Relaxed structures from a DFT study of P on C's site at the antiphase boundary on (110) in SiC (F-43m)

They can include metastable forms and reference structures, such as a clean host or a free molecule. Learned potentials proposed many of the starting structures, and made any amorphous part.

A guest at one site (C175PSi176, charge +1), relaxed in r2SCAN:
352
Lattice="6.1609 -8.7129 0 6.1609 8.7129 0 0 0 34.0665" pbc="T T T"
P 6.16 -5.237 0.682
Si 1.541 -1.979 0.671
Si 4.623 -1.969 0.672
Si 7.697 -1.969 0.672
Si 10.78 -1.979 0.671
C 3.083 -0.89 0.679
C 6.16 -0.887 0.678
C 9.237 -0.89 0.679
Si 1.746 2.232 0.671
Si 10.575 2.232 0.671
Si 4.653 2.374 0.671
Si 7.668 2.374 0.671
C 3.127 3.472 0.678
C 6.16 3.476 0.678
C 9.194 3.472 0.678
C 6.16 7.825 0.678
Si 6.16 -8.524 2.23
Si 3.07 -4.151 2.24
Si 9.251 -4.151 2.24
C 4.595 -3.027 2.239
C 7.725 -3.027 2.239
Si 3.101 0.177 2.25
Si 6.16 0.2 2.234
Si 9.22 0.177 2.25
C 1.564 1.258 2.237
C 4.624 1.289 2.212
C 7.697 1.289 2.212
C 10.757 1.258 2.237
Si 6.16 4.563 2.231
C 4.621 5.654 2.211
C 7.7 5.654 2.211
Si 6.16 -4.006 2.447
Si 4.61 -6.331 3.763
Si 7.711 -6.331 3.763
C 6.16 -5.243 3.842
Si 1.538 -1.976 3.756
Si 4.607 -1.952 3.784
Si 7.714 -1.952 3.784
Si 10.783 -1.976 3.756
C 3.076 -0.885 3.805
C 6.161 -0.883 3.792
C 9.245 -0.885 3.805
Si 4.624 2.381 3.751
Si 7.697 2.381 3.751
C 3.082 3.471 3.784
C 6.161 3.471 3.78
C 9.239 3.471 3.784
C 6.161 7.827 3.785
Si 6.161 -8.502 5.344
Si 3.078 -4.146 5.347
Si 9.243 -4.146 5.347
C 4.621 -3.065 5.275
C 7.7 -3.065 5.275
Si 6.161 0.217 5.349
C 1.537 1.295 5.269
C 4.619 1.295 5.263
C 7.702 1.295 5.263
C 10.784 1.295 5.269
Si 6.161 4.565 5.342
C 4.621 5.647 5.263
C 7.7 5.647 5.263
Si 6.161 -4.145 5.394
Si 3.078 0.217 5.354
Si 9.243 0.217 5.354
Si 4.619 -6.338 6.801
Si 7.702 -6.338 6.801
Si 1.54 -1.983 6.793
Si 4.62 -1.979 6.803
Si 7.702 -1.979 6.803
Si 10.782 -1.983 6.793
Si 4.621 2.375 6.794
Si 7.7 2.375 6.794
C 6.161 -5.245 6.945
C 3.079 -0.886 6.923
C 6.161 -0.885 6.921
C 9.242 -0.886 6.923
C 3.081 3.469 6.919
C 6.161 3.469 6.917
C 9.241 3.469 6.919
C 6.161 7.825 6.917
C 6.161 -4.555 8.421
C 3.08 -0.2 8.407
C 6.161 -0.198 8.406
C 9.241 -0.2 8.407
C 3.08 4.157 8.404
C 6.161 4.157 8.403
C 9.242 4.157 8.404
C 6.161 8.513 8.403
Si 4.621 -3.463 8.547
Si 7.701 -3.463 8.547
Si 1.541 0.891 8.543
Si 4.62 0.893 8.541
Si 7.701 0.893 8.541
Si 10.781 0.891 8.543
Si 4.621 5.249 8.539
Si 7.701 5.249 8.539
Si 6.161 -5.657 9.996
Si 3.08 -1.3 9.99
Si 6.161 -1.299 9.99
Si 9.242 -1.3 9.99
Si 3.08 3.056 9.989
Si 6.161 3.057 9.987
Si 9.242 3.056 9.989
Si 6.161 7.412 9.988
C 4.62 -2.38 10.062
C 7.702 -2.38 10.061
C 1.54 1.975 10.059
C 4.621 1.976 10.058
C 7.701 1.976 10.058
C 10.782 1.975 10.059
C 4.621 6.331 10.057
C 7.701 6.331 10.057
C 6.161 -4.559 11.539
C 3.081 -0.203 11.535
C 6.161 -0.202 11.535
C 9.242 -0.203 11.535
C 3.081 4.154 11.534
C 6.161 4.153 11.533
C 9.242 4.154 11.534
C 6.161 8.509 11.533
Si 4.621 -3.473 11.576
Si 7.701 -3.473 11.576
Si 1.54 0.883 11.575
Si 4.621 0.884 11.574
Si 7.702 0.884 11.574
Si 10.782 0.883 11.575
Si 4.621 5.239 11.573
Si 7.701 5.239 11.573
Si 6.161 -5.653 13.09
C 4.621 -2.383 13.103
C 7.701 -2.383 13.103
Si 3.081 -1.297 13.088
Si 6.161 -1.296 13.089
Si 9.242 -1.297 13.088
C 1.54 1.973 13.102
C 4.621 1.973 13.101
C 7.701 1.973 13.101
C 10.782 1.973 13.102
Si 3.081 3.06 13.088
Si 6.161 3.06 13.087
Si 9.242 3.06 13.088
C 4.621 6.329 13.101
C 7.702 6.329 13.101
Si 6.161 7.416 13.088
C 6.161 -4.561 14.628
Si 4.621 -3.473 14.637
Si 7.701 -3.473 14.637
C 3.081 -0.205 14.627
C 6.161 -0.204 14.627
C 9.242 -0.205 14.627
Si 1.541 0.884 14.636
Si 4.621 0.884 14.636
Si 7.702 0.884 14.636
Si 10.782 0.884 14.636
C 3.081 4.152 14.627
C 6.161 4.152 14.627
C 9.242 4.152 14.627
Si 4.621 5.24 14.636
Si 7.702 5.24 14.636
C 6.161 8.508 14.627
Si 6.161 -5.652 16.171
C 4.621 -2.383 16.17
C 7.701 -2.383 16.17
Si 3.081 -1.296 16.17
Si 6.161 -1.296 16.17
Si 9.242 -1.296 16.17
C 1.541 1.973 16.169
C 4.621 1.973 16.169
C 7.702 1.973 16.169
C 10.782 1.973 16.169
Si 3.081 3.061 16.17
Si 6.161 3.061 16.17
Si 9.242 3.061 16.17
C 4.621 6.329 16.169
C 7.702 6.329 16.169
Si 6.161 7.417 16.17
C 6.161 -4.561 17.712
Si 4.621 -3.473 17.705
Si 7.701 -3.473 17.705
C 3.081 -0.205 17.712
C 6.161 -0.205 17.712
C 9.242 -0.205 17.712
Si 1.541 0.884 17.705
Si 4.621 0.884 17.705
Si 7.702 0.884 17.705
Si 10.782 0.884 17.705
C 3.081 4.152 17.712
C 6.161 4.152 17.712
C 9.242 4.152 17.712
Si 4.621 5.24 17.705
Si 7.702 5.24 17.705
C 6.161 8.508 17.712
C 4.621 -2.384 19.237
C 7.701 -2.384 19.237
C 1.54 1.973 19.237
C 4.621 1.973 19.237
C 7.701 1.973 19.237
C 10.782 1.973 19.237
C 4.621 6.329 19.237
C 7.702 6.329 19.237
Si 6.161 -5.653 19.252
Si 3.081 -1.297 19.252
Si 6.161 -1.297 19.252
Si 9.242 -1.297 19.252
Si 3.081 3.06 19.253
Si 6.161 3.06 19.253
Si 9.242 3.06 19.253
Si 6.161 7.416 19.253
C 6.161 -4.559 20.803
Si 4.621 -3.473 20.766
Si 7.701 -3.473 20.766
C 3.081 -0.203 20.804
C 6.161 -0.203 20.804
C 9.242 -0.203 20.804
Si 1.54 0.883 20.766
Si 4.621 0.883 20.766
Si 7.701 0.883 20.766
Si 10.782 0.883 20.766
C 3.081 4.153 20.804
C 6.161 4.154 20.805
C 9.242 4.153 20.804
Si 4.621 5.239 20.767
Si 7.701 5.239 20.767
C 6.161 8.51 20.805
Si 6.161 -5.657 22.349
C 4.621 -2.381 22.279
C 7.701 -2.381 22.279
C 1.54 1.975 22.28
C 4.621 1.976 22.28
C 7.701 1.976 22.28
C 10.782 1.975 22.28
C 4.621 6.332 22.281
C 7.701 6.332 22.281
Si 3.081 -1.3 22.351
Si 6.161 -1.3 22.351
Si 9.242 -1.3 22.351
Si 3.081 3.056 22.352
Si 6.161 3.056 22.352
Si 9.242 3.056 22.352
Si 6.161 7.412 22.352
Si 4.621 -3.464 23.797
Si 7.701 -3.464 23.797
Si 1.54 0.892 23.798
Si 4.621 0.893 23.799
Si 7.701 0.893 23.799
Si 10.782 0.892 23.798
Si 4.621 5.249 23.8
Si 7.701 5.249 23.8
C 6.161 -4.556 23.928
C 3.08 -0.199 23.932
C 6.161 -0.199 23.932
C 9.241 -0.199 23.932
C 3.08 4.157 23.933
C 6.161 4.157 23.934
C 9.242 4.157 23.933
C 6.161 8.513 23.934
C 6.161 -5.243 25.41
C 3.08 -0.887 25.416
C 6.161 -0.886 25.417
C 9.241 -0.887 25.416
C 3.08 3.469 25.418
C 6.161 3.469 25.419
C 9.241 3.469 25.418
C 6.161 7.825 25.418
Si 4.62 -6.338 25.541
Si 7.701 -6.338 25.541
Si 1.54 -1.982 25.544
Si 4.62 -1.98 25.54
Si 7.701 -1.98 25.54
Si 10.781 -1.982 25.544
Si 4.621 2.376 25.544
Si 7.701 2.376 25.544
Si 6.161 -8.502 26.991
Si 3.08 -4.143 26.99
Si 6.161 -4.142 26.976
Si 9.241 -4.143 26.99
Si 3.08 0.212 26.988
Si 6.161 0.214 26.99
Si 9.241 0.212 26.988
Si 6.161 4.569 26.993
C 4.62 -3.062 27.067
C 7.701 -3.062 27.067
C 1.54 1.292 27.069
C 4.62 1.294 27.072
C 7.701 1.294 27.072
C 10.781 1.292 27.069
C 4.62 5.65 27.073
C 7.701 5.65 27.073
C 6.161 -5.243 28.523
C 3.079 -0.883 28.545
C 6.161 -0.883 28.546
C 9.242 -0.883 28.545
C 3.08 3.472 28.548
C 9.241 3.472 28.548
Si 4.62 -6.328 28.571
Si 7.701 -6.328 28.571
Si 1.539 -1.972 28.58
Si 4.619 -1.968 28.57
Si 7.702 -1.968 28.57
Si 10.782 -1.972 28.58
Si 4.621 2.386 28.579
Si 7.7 2.386 28.579
C 6.161 3.472 28.551
C 6.161 7.828 28.551
Si 6.16 -4.149 30.048
Si 6.16 -8.505 30.095
Si 3.078 -4.149 30.092
Si 9.243 -4.149 30.092
C 4.621 -3.062 30.107
C 7.7 -3.062 30.107
Si 3.078 0.213 30.086
Si 6.16 0.212 30.091
Si 9.243 0.213 30.086
C 1.538 1.298 30.113
C 4.619 1.297 30.118
C 7.702 1.297 30.118
C 10.783 1.298 30.113
Si 6.16 4.561 30.098
C 4.621 5.65 30.119
C 7.7 5.65 30.119
Si 4.61 -6.332 31.639
Si 7.711 -6.332 31.639
C 6.16 -5.242 31.594
Si 1.538 -1.977 31.647
Si 4.607 -1.953 31.619
Si 7.714 -1.953 31.619
Si 10.783 -1.977 31.647
C 3.076 -0.884 31.627
C 6.16 -0.882 31.639
C 9.244 -0.884 31.627
C 3.082 3.472 31.648
C 9.239 3.472 31.648
C 6.16 7.828 31.646
Si 4.624 2.379 31.651
Si 7.697 2.379 31.651
C 6.16 3.472 31.651
Si 6.16 -4.008 32.981
Si 6.16 -8.525 33.193
Si 3.069 -4.153 33.183
Si 9.251 -4.153 33.183
C 4.595 -3.027 33.168
C 7.726 -3.027 33.168
Si 3.102 0.175 33.174
Si 6.16 0.198 33.189
Si 9.219 0.175 33.174
C 1.564 1.257 33.17
C 4.624 1.289 33.195
C 7.696 1.289 33.195
C 10.757 1.257 33.17
Si 6.16 4.562 33.192
C 4.621 5.653 33.196
C 7.7 5.653 33.196

A guest at one site (C175PSi176, charge +1), relaxed in r2SCAN:
352
Lattice="6.1609 -8.7129 0 6.1609 8.7129 0 0 0 34.0665" pbc="T T T"
Si 4.621 -6.33 0.669
Si 7.701 -6.33 0.668
C 6.161 -5.241 0.677
Si 1.54 -1.974 0.669
Si 4.621 -1.973 0.669
Si 7.701 -1.973 0.669
Si 10.782 -1.973 0.669
C 3.08 -0.885 0.676
C 6.161 -0.885 0.677
C 9.241 -0.885 0.677
Si 4.621 2.383 0.669
Si 7.701 2.383 0.669
C 3.08 3.472 0.677
C 6.161 3.471 0.677
C 9.241 3.471 0.677
C 6.161 7.828 0.676
Si 6.161 -8.506 2.216
Si 3.081 -4.149 2.217
Si 6.161 -4.149 2.216
Si 9.241 -4.149 2.216
C 4.621 -3.062 2.202
C 7.701 -3.062 2.202
Si 3.08 0.207 2.216
Si 6.161 0.207 2.217
Si 9.241 0.207 2.217
C 1.54 1.294 2.201
C 4.621 1.294 2.202
C 7.701 1.294 2.203
C 10.782 1.294 2.202
Si 6.161 4.564 2.217
C 4.621 5.651 2.202
C 7.701 5.65 2.202
Si 4.621 -6.329 3.73
Si 7.701 -6.329 3.728
Si 1.54 -1.973 3.73
Si 4.621 -1.973 3.73
Si 7.701 -1.972 3.731
Si 10.782 -1.973 3.73
Si 4.621 2.384 3.73
Si 7.701 2.384 3.731
C 6.161 -5.243 3.769
C 3.081 -0.887 3.768
C 6.161 -0.886 3.77
C 9.242 -0.886 3.77
C 3.08 3.47 3.769
C 6.161 3.47 3.77
C 9.242 3.47 3.77
C 6.161 7.826 3.768
C 4.621 -3.065 5.244
C 7.701 -3.064 5.246
C 1.54 1.292 5.24
C 4.621 1.292 5.245
C 7.701 1.292 5.246
C 10.782 1.292 5.245
C 4.621 5.648 5.244
C 7.701 5.647 5.244
Si 6.161 -8.502 5.313
Si 3.081 -4.146 5.316
Si 6.161 -4.145 5.315
Si 9.241 -4.145 5.315
Si 3.08 0.211 5.313
Si 6.161 0.211 5.316
Si 9.241 0.211 5.316
Si 6.161 4.567 5.316
Si 4.621 -6.338 6.763
Si 7.701 -6.338 6.756
Si 1.54 -1.983 6.761
Si 4.621 -1.982 6.762
Si 7.701 -1.981 6.764
Si 10.782 -1.982 6.762
Si 4.621 2.375 6.763
Si 7.701 2.374 6.765
C 6.161 -5.246 6.897
C 3.081 -0.89 6.894
C 6.161 -0.889 6.9
C 9.242 -0.889 6.9
C 3.08 3.467 6.897
C 6.161 3.466 6.899
C 9.242 3.467 6.899
C 6.161 7.822 6.894
C 6.16 -4.556 8.381
C 3.081 -0.203 8.378
C 6.161 -0.202 8.385
C 9.241 -0.202 8.385
C 3.081 4.157 8.381
C 6.161 4.154 8.384
C 9.242 4.154 8.384
C 6.16 8.509 8.378
Si 4.62 -3.464 8.505
Si 7.701 -3.462 8.509
Si 1.54 0.889 8.492
Si 4.621 0.892 8.508
Si 7.701 0.893 8.51
Si 10.781 0.892 8.508
Si 4.621 5.249 8.505
Si 7.701 5.248 8.507
Si 6.16 -5.656 9.95
Si 3.082 -1.304 9.949
Si 3.081 3.056 9.95
Si 6.16 7.409 9.949
C 4.622 -2.383 10.035
C 7.701 -2.382 10.04
Si 6.162 -1.3 9.958
Si 9.241 -1.3 9.958
C 1.54 1.978 10.011
C 4.62 1.975 10.037
C 7.701 1.975 10.04
C 10.782 1.975 10.037
Si 6.161 3.055 9.957
Si 9.241 3.055 9.957
C 4.62 6.33 10.035
C 7.701 6.329 10.036
C 6.163 -4.563 11.512
Si 4.623 -3.478 11.537
Si 7.701 -3.473 11.546
C 3.08 -0.203 11.504
C 6.162 -0.202 11.517
C 9.241 -0.202 11.517
Si 1.54 0.883 11.498
Si 4.623 0.884 11.543
Si 7.701 0.886 11.549
Si 10.78 0.884 11.543
C 3.078 4.15 11.512
C 6.16 4.151 11.516
C 9.242 4.151 11.516
Si 4.618 5.234 11.537
Si 7.701 5.235 11.541
C 6.161 8.51 11.504
Si 3.094 -1.316 13.034
C 1.54 1.974 13.033
Si 6.148 7.397 13.034
Si 6.151 -5.65 13.055
C 4.624 -2.383 13.067
C 7.701 -2.383 13.086
Si 6.163 -1.293 13.063
Si 9.239 -1.293 13.063
C 4.623 1.973 13.087
C 7.701 1.973 13.091
C 10.78 1.973 13.087
Si 3.091 3.063 13.055
Si 6.165 3.064 13.067
Si 9.238 3.064 13.067
C 4.617 6.33 13.067
C 7.701 6.328 13.079
Si 1.54 0.741 14.412
C 6.137 -4.524 14.593
Si 7.701 -3.453 14.623
Si 4.599 -3.441 14.604
C 3.106 -0.239 14.59
C 6.162 -0.207 14.619
C 9.24 -0.207 14.619
Si 4.631 0.887 14.613
Si 7.701 0.886 14.622
Si 10.771 0.887 14.613
C 3.105 4.189 14.593
C 6.165 4.158 14.618
C 9.237 4.158 14.618
Si 7.701 5.249 14.618
Si 4.642 5.272 14.604
C 6.135 8.474 14.59
Si 5.955 -5.5 16.168
C 4.618 -2.378 16.168
C 7.701 -2.38 16.168
Si 3.078 -1.3 16.168
Si 6.16 -1.289 16.168
Si 9.243 -1.289 16.168
P 1.54 1.972 16.168
C 4.668 1.973 16.168
C 7.701 1.969 16.168
C 10.734 1.973 16.168
Si 6.194 3.071 16.168
Si 9.209 3.071 16.168
Si 3.287 3.213 16.168
C 4.624 6.335 16.168
C 7.701 6.332 16.168
Si 6.164 7.413 16.168
C 6.137 -4.524 17.742
Si 7.701 -3.453 17.712
Si 4.599 -3.441 17.732
C 3.106 -0.239 17.746
C 6.162 -0.207 17.717
C 9.24 -0.207 17.717
Si 4.631 0.887 17.722
Si 7.701 0.886 17.713
Si 10.771 0.887 17.722
C 3.105 4.189 17.742
C 6.165 4.158 17.718
C 9.237 4.158 17.718
Si 7.701 5.249 17.717
Si 4.642 5.272 17.732
C 6.136 8.474 17.746
Si 1.54 0.741 17.924
C 7.701 -2.383 19.25
C 4.623 1.973 19.249
C 7.701 1.973 19.245
C 10.78 1.973 19.249
Si 6.151 -5.65 19.281
C 4.624 -2.383 19.269
Si 3.094 -1.316 19.302
Si 6.163 -1.293 19.273
Si 9.239 -1.293 19.273
C 1.54 1.974 19.302
Si 3.091 3.062 19.281
Si 6.165 3.064 19.269
Si 9.238 3.064 19.269
C 4.617 6.329 19.269
C 7.701 6.328 19.257
Si 6.148 7.397 19.302
C 6.163 -4.563 20.824
Si 4.623 -3.479 20.799
Si 7.701 -3.473 20.79
C 3.08 -0.203 20.832
C 6.162 -0.202 20.819
C 9.241 -0.202 20.819
Si 1.54 0.883 20.838
Si 4.623 0.884 20.793
Si 7.701 0.885 20.787
Si 10.78 0.884 20.793
C 3.079 4.15 20.824
C 6.16 4.15 20.82
C 9.242 4.15 20.82
Si 4.618 5.234 20.799
Si 7.701 5.235 20.794
C 6.161 8.51 20.832
C 4.622 -2.383 22.301
C 7.701 -2.382 22.296
C 1.54 1.978 22.325
C 4.62 1.975 22.299
C 7.701 1.974 22.296
C 10.782 1.975 22.299
C 4.62 6.329 22.301
C 7.701 6.329 22.3
Si 6.16 -5.657 22.386
Si 3.082 -1.304 22.387
Si 6.162 -1.301 22.378
Si 9.241 -1.301 22.378
Si 3.081 3.056 22.386
Si 6.162 3.054 22.378
Si 9.241 3.054 22.378
Si 6.16 7.408 22.387
Si 4.62 -3.464 23.83
Si 7.701 -3.463 23.827
Si 1.54 0.889 23.844
Si 4.621 0.892 23.828
Si 7.701 0.893 23.825
Si 10.781 0.892 23.828
Si 4.621 5.249 23.83
Si 7.701 5.247 23.829
C 6.161 -4.556 23.955
C 3.081 -0.204 23.957
C 6.161 -0.202 23.951
C 9.241 -0.202 23.951
C 3.081 4.157 23.955
C 6.161 4.154 23.952
C 9.242 4.154 23.952
C 6.161 8.509 23.957
C 6.161 -5.246 25.438
C 3.081 -0.891 25.441
C 6.161 -0.89 25.436
C 9.242 -0.89 25.436
C 3.081 3.467 25.438
C 6.161 3.466 25.437
C 9.242 3.466 25.437
C 6.161 7.822 25.441
Si 4.621 -6.338 25.572
Si 7.701 -6.338 25.579
Si 1.54 -1.983 25.574
Si 4.621 -1.982 25.574
Si 7.701 -1.981 25.571
Si 10.782 -1.982 25.574
Si 4.621 2.375 25.572
Si 7.701 2.374 25.571
Si 6.161 -8.502 27.022
Si 3.081 -4.146 27.02
Si 6.161 -4.145 27.021
Si 9.241 -4.145 27.021
Si 3.08 0.211 27.022
Si 6.161 0.211 27.019
Si 9.242 0.211 27.019
Si 6.161 4.567 27.02
C 4.621 -3.065 27.091
C 7.701 -3.064 27.089
C 1.54 1.292 27.095
C 4.621 1.292 27.09
C 7.701 1.292 27.089
C 10.782 1.292 27.09
C 4.621 5.648 27.091
C 7.701 5.647 27.091
Si 4.621 -6.329 28.605
Si 7.701 -6.329 28.608
C 6.161 -5.243 28.567
Si 1.54 -1.973 28.605
Si 4.621 -1.973 28.605
Si 7.701 -1.972 28.604
Si 10.782 -1.973 28.605
C 3.081 -0.887 28.567
C 6.161 -0.886 28.565
C 9.242 -0.886 28.565
Si 4.621 2.384 28.605
Si 7.701 2.384 28.604
C 3.08 3.47 28.567
C 6.161 3.47 28.566
C 9.242 3.47 28.566
C 6.161 7.826 28.567
Si 6.161 -8.506 30.12
Si 3.081 -4.149 30.119
Si 6.161 -4.149 30.119
Si 9.241 -4.149 30.119
C 4.621 -3.062 30.133
C 7.701 -3.062 30.133
Si 3.08 0.207 30.12
Si 6.161 0.207 30.118
Si 9.242 0.207 30.118
C 1.54 1.294 30.135
C 4.621 1.294 30.133
C 7.701 1.294 30.133
C 10.782 1.294 30.133
Si 6.161 4.564 30.119
C 4.621 5.651 30.133
C 7.701 5.65 30.134
Si 4.621 -6.33 31.667
Si 7.701 -6.33 31.667
C 6.161 -5.241 31.659
Si 1.54 -1.974 31.667
Si 4.621 -1.973 31.667
Si 7.701 -1.973 31.667
Si 10.782 -1.973 31.667
C 3.081 -0.885 31.659
C 6.161 -0.885 31.659
C 9.242 -0.885 31.659
Si 4.621 2.383 31.667
Si 7.701 2.383 31.666
C 3.08 3.472 31.659
C 6.161 3.471 31.659
C 9.241 3.471 31.659
C 6.161 7.828 31.659
Si 6.161 -8.507 33.201
Si 3.081 -4.15 33.201
Si 6.161 -4.15 33.201
Si 9.241 -4.15 33.201
C 4.621 -3.062 33.201
C 7.701 -3.062 33.201
Si 3.08 0.206 33.201
Si 6.161 0.206 33.201
Si 9.241 0.206 33.201
C 1.54 1.294 33.201
C 4.621 1.294 33.201
C 7.701 1.294 33.201
C 10.782 1.294 33.201
Si 6.161 4.563 33.201
C 4.621 5.65 33.201
C 7.701 5.65 33.201
